Relaxed structures: P63/mmc Nb2GaC(0001) on P63/mmc BN(0001)

9 cells of Nb2GaC(0001) on 13 of BN(0001), with [2-1-10] along [7-5-20]; the film is strained by −3.8% and −3.8% in the plane and +3.2% along its normal. The learned potential PET-MAD placed the film on the substrate, for up to three pairs of terminations. DFT then relaxed up to 6 Å on each side of the interface, with the rest of the substrate held and the rest of the film rigid, and the same atoms of each slab alone.

The interface (78 B, 18 C, 18 Ga, 78 N and 36 Nb atoms), relaxed in r2SCAN+rVV10:
228
Lattice="-2.5023 8.6682 0 -6.2557 -6.5011 0 0 0 44.8" pbc="T T F"
B -6.239 -5.056 7.023
N -6.239 -3.612 7.023
N -3.737 -3.611 7.023
B -4.988 -2.889 7.023
N -7.49 -1.444 7.023
N -4.988 -1.444 7.023
N -2.486 -1.444 7.023
B -6.239 -0.722 7.023
B -3.737 -0.722 7.023
B -1.234 -0.722 7.023
N -6.239 0.723 7.023
N -3.737 0.723 7.023
N -1.235 0.723 7.023
B -7.49 1.445 7.023
B -4.988 1.445 7.023
B -2.486 1.445 7.023
N -7.49 2.89 7.023
N -4.988 2.89 7.023
N -2.486 2.89 7.023
B -6.239 3.612 7.023
B -3.737 3.612 7.023
B -1.235 3.612 7.023
N -3.737 5.057 7.023
B -4.988 5.779 7.023
B -2.486 5.779 7.023
N -2.486 7.224 7.023
N -6.266 -5.066 10.346
B -6.265 -3.621 10.346
B -3.763 -3.621 10.346
N -5.014 -2.898 10.346
B -7.516 -1.454 10.346
B -5.014 -1.454 10.346
B -2.512 -1.454 10.346
N -6.266 -0.732 10.346
N -3.763 -0.732 10.346
N -1.261 -0.732 10.346
B -6.265 0.713 10.346
B -3.763 0.713 10.346
B -1.261 0.713 10.346
N -7.517 1.436 10.346
N -5.014 1.436 10.346
N -2.512 1.436 10.346
B -7.516 2.88 10.346
B -5.014 2.88 10.346
B -2.512 2.88 10.346
N -6.266 3.603 10.346
N -3.763 3.603 10.346
N -1.261 3.603 10.346
B -3.763 5.047 10.346
N -5.014 5.77 10.346
N -2.512 5.77 10.346
B -2.512 7.214 10.346
B -6.256 -5.056 13.715
N -6.256 -3.612 13.715
N -3.753 -3.612 13.715
B -5.005 -2.889 13.715
N -7.507 -1.445 13.715
N -5.005 -1.445 13.715
N -2.502 -1.445 13.715
B -6.256 -0.722 13.715
B -3.753 -0.722 13.715
B -1.251 -0.722 13.715
N -6.256 0.722 13.715
N -3.753 0.722 13.715
N -1.251 0.722 13.715
B -7.507 1.445 13.715
B -5.005 1.445 13.715
B -2.502 1.445 13.715
N -7.507 2.889 13.715
N -5.005 2.889 13.715
N -2.502 2.889 13.715
B -6.256 3.612 13.715
B -3.753 3.612 13.715
B -1.251 3.612 13.715
N -3.753 5.056 13.715
B -5.005 5.779 13.715
B -2.502 5.779 13.715
N -2.502 7.223 13.715
N -6.256 -5.056 16.95
B -6.256 -3.612 16.95
B -3.753 -3.612 16.95
N -5.005 -2.889 16.95
B -7.507 -1.445 16.95
B -5.005 -1.445 16.95
B -2.502 -1.445 16.95
N -6.256 -0.722 16.95
N -3.753 -0.722 16.95
N -1.251 -0.722 16.95
B -6.256 0.722 16.95
B -3.753 0.722 16.95
B -1.251 0.722 16.95
N -7.507 1.445 16.95
N -5.005 1.445 16.95
N -2.502 1.445 16.95
B -7.507 2.889 16.95
B -5.005 2.889 16.95
B -2.502 2.889 16.95
N -6.256 3.612 16.95
N -3.753 3.612 16.95
N -1.251 3.612 16.95
B -3.753 5.056 16.95
N -5.005 5.779 16.95
N -2.502 5.779 16.95
B -2.502 7.223 16.95
B -6.252 -5.044 20.218
N -6.253 -3.598 20.227
B -5.002 -2.876 20.249
N -7.505 -1.431 20.229
N -2.5 -1.43 20.242
B -6.255 -0.708 20.25
B -3.752 -0.709 20.232
B -1.247 -0.708 20.225
N -6.253 0.736 20.248
N -3.752 0.735 20.197
N -1.247 0.735 20.195
B -7.504 1.458 20.25
B -5.003 1.458 20.212
B -2.499 1.458 20.187
N -7.504 2.903 20.242
N -5.003 2.902 20.203
N -2.499 2.903 20.166
B -6.253 3.624 20.236
B -3.751 3.626 20.195
B -1.249 3.626 20.204
N -3.751 5.072 20.204
B -5.001 5.793 20.234
B -2.5 5.793 20.225
N -2.5 7.237 20.244
N -3.751 -3.598 20.253
N -5.002 -1.431 20.258
N -2.47 1.462 23.067
B -2.492 2.911 23.093
N -3.732 3.646 23.09
N -1.271 3.62 23.322
B -3.692 0.744 23.371
B -1.221 0.797 23.405
B -4.934 2.893 23.404
B -3.748 5.064 23.44
N -6.196 -5.001 23.523
B -6.261 -3.575 23.455
N -4.934 1.429 23.536
B -3.718 -3.606 23.623
N -4.988 -2.894 23.634
B -2.458 -1.386 23.632
N -3.729 -0.701 23.619
N -1.231 -0.615 23.606
N -6.15 3.622 23.564
N -4.996 5.828 23.558
N -2.548 5.823 23.628
B -7.554 -1.452 23.696
N -6.281 -0.754 23.696
B -5.005 -1.43 23.788
N -7.454 1.472 23.758
B -6.203 0.719 23.909
B -7.44 2.933 23.864
B -2.494 7.285 23.922
Nb -5.695 -4.32 25.864
Nb -3.575 -2.047 25.891
Nb -4.463 0.937 25.925
Nb -6.44 -1.255 26
Nb -1.454 0.037 25.999
Nb -7.358 1.55 26.005
Nb -2.257 3.045 25.985
Nb -5.31 3.73 25.986
Nb -3.056 5.868 25.968
C -5.23 -2.545 27.165
C -3.164 -0.369 27.165
C -1.08 1.783 27.211
C -3.969 2.535 27.203
C -4.809 5.4 27.171
C -6.041 0.366 27.283
C -6.921 3.251 27.259
C -1.881 4.669 27.265
C -2.745 7.55 27.296
Nb -6.078 -5.903 28.535
Nb -3.993 -3.722 28.488
Nb -6.878 -3.03 28.505
Nb -1.914 -1.61 28.498
Nb -4.786 -0.854 28.511
Nb -7.736 -0.155 28.548
Nb -2.729 1.303 28.486
Nb -5.643 2.041 28.521
Nb -3.575 4.188 28.51
Ga -5.648 -4.229 30.74
Ga -3.563 -2.062 30.74
Ga -6.482 -1.339 30.74
Ga -1.478 0.105 30.74
Ga -4.397 0.828 30.74
Ga -7.316 1.55 30.74
Ga -2.312 2.995 30.74
Ga -5.231 3.717 30.74
Ga -3.146 5.884 30.74
Nb -6.066 -5.915 32.948
Nb -3.98 -3.748 32.948
Nb -6.9 -3.026 32.948
Nb -1.895 -1.581 32.948
Nb -4.815 -0.859 32.948
Nb -7.734 -0.137 32.948
Nb -2.729 1.308 32.948
Nb -5.649 2.03 32.948
Nb -3.563 4.197 32.948
C -5.232 -2.545 34.239
C -3.147 -0.378 34.239
C -6.066 0.344 34.239
C -1.061 1.789 34.239
C -3.981 2.511 34.239
C -6.9 3.233 34.239
C -1.895 4.678 34.239
C -4.815 5.401 34.239
C -2.73 7.568 34.239
Nb -5.647 -4.231 35.501
Nb -3.562 -2.063 35.501
Nb -6.481 -1.341 35.501
Nb -1.476 0.103 35.501
Nb -4.396 0.826 35.501
Nb -7.315 1.548 35.501
Nb -2.311 2.993 35.501
Nb -5.23 3.715 35.501
Nb -3.145 5.882 35.501
Ga -6.058 -5.914 37.705
Ga -3.973 -3.747 37.705
Ga -6.892 -3.025 37.705
Ga -1.888 -1.58 37.705
Ga -4.807 -0.858 37.705
Ga -7.726 -0.135 37.705
Ga -2.722 1.309 37.705
Ga -5.641 2.032 37.705
Ga -3.556 4.199 37.705

The strained slab of P63/mmc Nb2GaC(0001) alone (18 C, 18 Ga and 36 Nb atoms), relaxed in r2SCAN+rVV10:
72
Lattice="-2.5023 8.6682 0 -6.2557 -6.5011 0 0 0 25.6" pbc="T T F"
Nb -5.597 -4.18 6.923
Nb -3.511 -2.013 6.923
Nb -6.431 -1.291 6.923
Nb -1.426 0.154 6.923
Nb -4.346 0.877 6.923
Nb -7.265 1.599 6.923
Nb -2.26 3.044 6.923
Nb -5.18 3.766 6.923
Nb -3.094 5.933 6.923
C -5.183 -2.507 8.156
C -3.097 -0.34 8.156
C -6.017 0.382 8.156
C -1.012 1.827 8.156
C -3.932 2.55 8.156
C -6.851 3.272 8.156
C -1.846 4.717 8.156
C -4.766 5.439 8.156
C -2.68 7.606 8.156
Nb -6.019 -5.885 9.45
Nb -3.933 -3.718 9.45
Nb -6.853 -2.996 9.45
Nb -1.848 -1.551 9.45
Nb -4.768 -0.829 9.45
Nb -7.687 -0.106 9.45
Nb -2.682 1.339 9.45
Nb -5.602 2.061 9.45
Nb -3.516 4.228 9.45
Ga -5.599 -4.19 11.685
Ga -3.514 -2.023 11.685
Ga -6.433 -1.301 11.685
Ga -1.429 0.144 11.685
Ga -4.348 0.866 11.685
Ga -7.267 1.589 11.685
Ga -2.263 3.033 11.685
Ga -5.182 3.756 11.685
Ga -3.097 5.923 11.685
Nb -6.017 -5.877 13.893
Nb -3.932 -3.71 13.893
Nb -6.851 -2.987 13.893
Nb -1.846 -1.543 13.893
Nb -4.766 -0.82 13.893
Nb -7.685 -0.098 13.893
Nb -2.68 1.347 13.893
Nb -5.6 2.069 13.893
Nb -3.514 4.236 13.893
C -5.183 -2.507 15.183
C -3.098 -0.339 15.183
C -6.017 0.383 15.183
C -1.012 1.828 15.183
C -3.932 2.55 15.183
C -6.851 3.272 15.183
C -1.847 4.717 15.183
C -4.766 5.439 15.183
C -2.681 7.606 15.183
Nb -5.598 -4.192 16.446
Nb -3.513 -2.025 16.446
Nb -6.432 -1.302 16.446
Nb -1.427 0.142 16.446
Nb -4.347 0.865 16.446
Nb -7.266 1.587 16.446
Nb -2.262 3.032 16.446
Nb -5.181 3.754 16.446
Nb -3.096 5.921 16.446
Ga -6.009 -5.875 18.649
Ga -3.924 -3.708 18.649
Ga -6.843 -2.986 18.649
Ga -1.839 -1.541 18.649
Ga -4.758 -0.819 18.649
Ga -7.677 -0.097 18.649
Ga -2.673 1.348 18.649
Ga -5.592 2.07 18.649
Ga -3.507 4.238 18.649

The interface (78 B, 18 C, 18 Ga, 78 N and 36 Nb atoms), relaxed in r2SCAN+rVV10:
228
Lattice="-2.5023 8.6682 0 -6.2557 -6.5011 0 0 0 46.08" pbc="T T F"
B -6.239 -5.056 6.639
N -6.239 -3.612 6.638
N -3.737 -3.611 6.638
B -4.988 -2.889 6.639
N -7.49 -1.444 6.638
N -4.988 -1.444 6.638
N -2.486 -1.444 6.638
B -6.239 -0.722 6.639
B -3.737 -0.722 6.639
B -1.234 -0.722 6.639
N -6.239 0.723 6.638
N -3.737 0.723 6.638
N -1.235 0.723 6.638
B -7.49 1.445 6.639
B -4.988 1.445 6.639
B -2.486 1.445 6.639
N -7.49 2.89 6.638
N -4.988 2.89 6.638
N -2.486 2.89 6.638
B -6.239 3.612 6.639
B -3.737 3.612 6.639
B -1.235 3.612 6.639
N -3.737 5.057 6.638
B -4.988 5.779 6.639
B -2.486 5.779 6.639
N -2.486 7.224 6.638
N -6.266 -5.066 9.962
B -6.265 -3.621 9.962
B -3.763 -3.621 9.962
N -5.014 -2.898 9.962
B -7.516 -1.454 9.962
B -5.014 -1.454 9.962
B -2.512 -1.454 9.962
N -6.266 -0.732 9.962
N -3.763 -0.732 9.962
N -1.261 -0.732 9.962
B -6.265 0.713 9.962
B -3.763 0.713 9.962
B -1.261 0.713 9.962
N -7.517 1.436 9.962
N -5.014 1.436 9.962
N -2.512 1.436 9.962
B -7.516 2.88 9.962
B -5.014 2.88 9.962
B -2.512 2.88 9.962
N -6.266 3.603 9.962
N -3.763 3.603 9.962
N -1.261 3.603 9.962
B -3.763 5.047 9.962
N -5.014 5.77 9.962
N -2.512 5.77 9.962
B -2.512 7.214 9.962
B -6.256 -5.056 13.33
N -6.256 -3.612 13.33
N -3.753 -3.612 13.33
B -5.005 -2.889 13.33
N -7.507 -1.445 13.33
N -5.005 -1.445 13.33
N -2.502 -1.445 13.33
B -6.256 -0.722 13.33
B -3.753 -0.722 13.33
B -1.251 -0.722 13.33
N -6.256 0.722 13.33
N -3.753 0.722 13.33
N -1.251 0.722 13.33
B -7.507 1.445 13.33
B -5.005 1.445 13.33
B -2.502 1.445 13.33
N -7.507 2.889 13.33
N -5.005 2.889 13.33
N -2.502 2.889 13.33
B -6.256 3.612 13.33
B -3.753 3.612 13.33
B -1.251 3.612 13.33
N -3.753 5.056 13.33
B -5.005 5.779 13.33
B -2.502 5.779 13.33
N -2.502 7.223 13.33
N -6.256 -5.056 16.566
B -6.256 -3.612 16.566
B -3.753 -3.612 16.566
N -5.005 -2.889 16.566
B -7.507 -1.445 16.566
B -5.005 -1.445 16.566
B -2.502 -1.445 16.566
N -6.256 -0.722 16.566
N -3.753 -0.722 16.566
N -1.251 -0.722 16.566
B -6.256 0.722 16.566
B -3.753 0.722 16.566
B -1.251 0.722 16.566
N -7.507 1.445 16.566
N -5.005 1.445 16.566
N -2.502 1.445 16.566
B -7.507 2.889 16.566
B -5.005 2.889 16.566
B -2.502 2.889 16.566
N -6.256 3.612 16.566
N -3.753 3.612 16.566
N -1.251 3.612 16.566
B -3.753 5.056 16.566
N -5.005 5.779 16.566
N -2.502 5.779 16.566
B -2.502 7.223 16.566
B -6.261 -5.05 19.956
N -6.262 -3.605 19.956
N -3.759 -3.605 19.956
B -5.01 -2.883 19.956
N -7.512 -1.438 19.957
N -5.01 -1.438 19.956
N -2.508 -1.438 19.956
B -6.261 -0.716 19.957
B -3.759 -0.716 19.956
B -1.257 -0.716 19.956
N -6.261 0.729 19.957
N -3.759 0.729 19.956
N -1.257 0.729 19.956
B -7.512 1.451 19.957
B -5.01 1.451 19.956
B -2.508 1.451 19.956
N -7.512 2.896 19.956
N -5.01 2.896 19.956
N -2.508 2.896 19.956
B -6.261 3.618 19.956
B -3.759 3.618 19.956
B -1.257 3.618 19.956
N -3.759 5.063 19.956
B -5.01 5.785 19.956
B -2.508 5.785 19.957
N -2.508 7.23 19.957
N -6.269 -5.048 23.373
B -6.269 -3.603 23.372
B -3.767 -3.603 23.378
N -5.018 -2.881 23.374
B -7.521 -1.437 23.381
B -5.017 -1.437 23.38
B -2.515 -1.437 23.377
N -6.269 -0.714 23.386
N -3.766 -0.714 23.375
N -1.264 -0.714 23.377
B -6.268 0.731 23.384
B -3.766 0.73 23.374
B -1.264 0.731 23.374
N -7.519 1.453 23.387
N -5.017 1.453 23.376
N -2.516 1.453 23.368
B -7.52 2.899 23.38
B -5.018 2.898 23.376
B -2.515 2.898 23.371
N -6.269 3.62 23.377
N -3.767 3.62 23.373
N -1.264 3.62 23.37
B -3.767 5.064 23.38
N -5.017 5.787 23.378
N -2.516 5.787 23.385
B -2.515 7.232 23.384
Ga -5.58 -4.039 27.268
Ga -3.472 -1.897 27.26
Ga -6.41 -1.168 27.273
Ga -1.402 0.267 27.261
Ga -4.34 1.006 27.257
Ga -7.262 1.716 27.274
Ga -2.233 3.183 27.266
Ga -5.171 3.89 27.263
Ga -3.072 6.031 27.273
Nb -5.998 -5.756 29.521
Nb -3.912 -3.589 29.526
Nb -6.831 -2.867 29.531
Nb -1.825 -1.425 29.525
Nb -4.745 -0.702 29.518
Nb -7.666 0.019 29.525
Nb -2.661 1.466 29.512
Nb -5.582 2.189 29.523
Nb -3.497 4.353 29.526
C -5.161 -2.378 30.799
C -3.075 -0.211 30.794
C -5.995 0.51 30.795
C -0.993 1.954 30.796
C -3.911 2.675 30.796
C -6.831 3.4 30.798
C -1.826 4.845 30.8
C -4.745 5.566 30.799
C -2.659 7.735 30.797
Nb -5.577 -4.056 32.074
Nb -3.491 -1.888 32.074
Nb -6.41 -1.165 32.074
Nb -1.407 0.279 32.072
Nb -4.324 1 32.072
Nb -7.245 1.723 32.073
Nb -2.241 3.166 32.074
Nb -5.159 3.89 32.074
Nb -3.074 6.058 32.075
Ga -5.994 -5.74 34.305
Ga -3.909 -3.573 34.305
Ga -6.828 -2.851 34.305
Ga -1.824 -1.406 34.305
Ga -4.743 -0.684 34.305
Ga -7.662 0.039 34.305
Ga -2.658 1.483 34.305
Ga -5.577 2.206 34.305
Ga -3.492 4.373 34.305
Nb -5.576 -4.058 36.515
Nb -3.49 -1.891 36.515
Nb -6.41 -1.169 36.515
Nb -1.405 0.276 36.515
Nb -4.325 0.998 36.515
Nb -7.244 1.721 36.515
Nb -2.239 3.165 36.515
Nb -5.159 3.888 36.515
Nb -3.073 6.055 36.515
C -5.16 -2.376 37.854
C -3.074 -0.209 37.854
C -5.994 0.514 37.854
C -0.989 1.959 37.854
C -3.909 2.681 37.854
C -6.828 3.403 37.854
C -1.823 4.848 37.854
C -4.742 5.57 37.854
C -2.657 7.737 37.854
Nb -5.992 -5.744 39.036
Nb -3.906 -3.577 39.036
Nb -6.826 -2.854 39.036
Nb -1.821 -1.41 39.036
Nb -4.741 -0.687 39.036
Nb -7.66 0.035 39.036
Nb -2.655 1.48 39.036
Nb -5.575 2.202 39.036
Nb -3.489 4.369 39.036

The strained slab of P63/mmc Nb2GaC(0001) alone (18 C, 18 Ga and 36 Nb atoms), relaxed in r2SCAN+rVV10:
72
Lattice="-2.5023 8.6682 0 -6.2557 -6.5011 0 0 0 25.6" pbc="T T F"
Ga -5.58 -4.062 6.889
Ga -3.492 -1.894 6.888
Ga -6.412 -1.174 6.889
Ga -1.407 0.27 6.889
Ga -4.328 0.994 6.888
Ga -7.246 1.717 6.889
Ga -2.241 3.162 6.889
Ga -5.161 3.882 6.889
Ga -3.077 6.051 6.889
Nb -6.002 -5.763 9.137
Nb -3.917 -3.596 9.136
Nb -6.836 -2.873 9.137
Nb -1.831 -1.428 9.137
Nb -4.751 -0.706 9.137
Nb -7.67 0.016 9.136
Nb -2.666 1.461 9.136
Nb -5.585 2.183 9.137
Nb -3.5 4.35 9.137
C -5.165 -2.384 10.41
C -3.08 -0.217 10.41
C -6 0.505 10.41
C -0.995 1.95 10.41
C -3.914 2.672 10.41
C -6.834 3.395 10.41
C -1.829 4.84 10.41
C -4.749 5.562 10.41
C -2.663 7.729 10.41
Nb -5.58 -4.061 11.686
Nb -3.495 -1.894 11.686
Nb -6.414 -1.171 11.686
Nb -1.41 0.273 11.686
Nb -4.329 0.996 11.686
Nb -7.248 1.718 11.686
Nb -2.244 3.163 11.686
Nb -5.163 3.885 11.686
Nb -3.078 6.052 11.686
Ga -5.998 -5.745 13.918
Ga -3.913 -3.578 13.918
Ga -6.832 -2.856 13.918
Ga -1.828 -1.411 13.918
Ga -4.747 -0.689 13.918
Ga -7.666 0.033 13.918
Ga -2.662 1.478 13.918
Ga -5.581 2.2 13.918
Ga -3.496 4.368 13.918
Nb -5.58 -4.063 16.129
Nb -3.495 -1.896 16.129
Nb -6.414 -1.174 16.129
Nb -1.409 0.271 16.129
Nb -4.329 0.993 16.129
Nb -7.248 1.715 16.129
Nb -2.243 3.16 16.129
Nb -5.163 3.882 16.129
Nb -3.078 6.049 16.129
C -5.164 -2.381 17.467
C -3.079 -0.214 17.467
C -5.998 0.509 17.467
C -0.993 1.953 17.467
C -3.913 2.676 17.467
C -6.832 3.398 17.467
C -1.827 4.843 17.467
C -4.747 5.565 17.467
C -2.661 7.732 17.467
Nb -5.996 -5.749 18.65
Nb -3.91 -3.582 18.65
Nb -6.83 -2.86 18.65
Nb -1.825 -1.415 18.65
Nb -4.745 -0.693 18.65
Nb -7.664 0.03 18.65
Nb -2.659 1.474 18.65
Nb -5.579 2.197 18.65
Nb -3.494 4.364 18.65
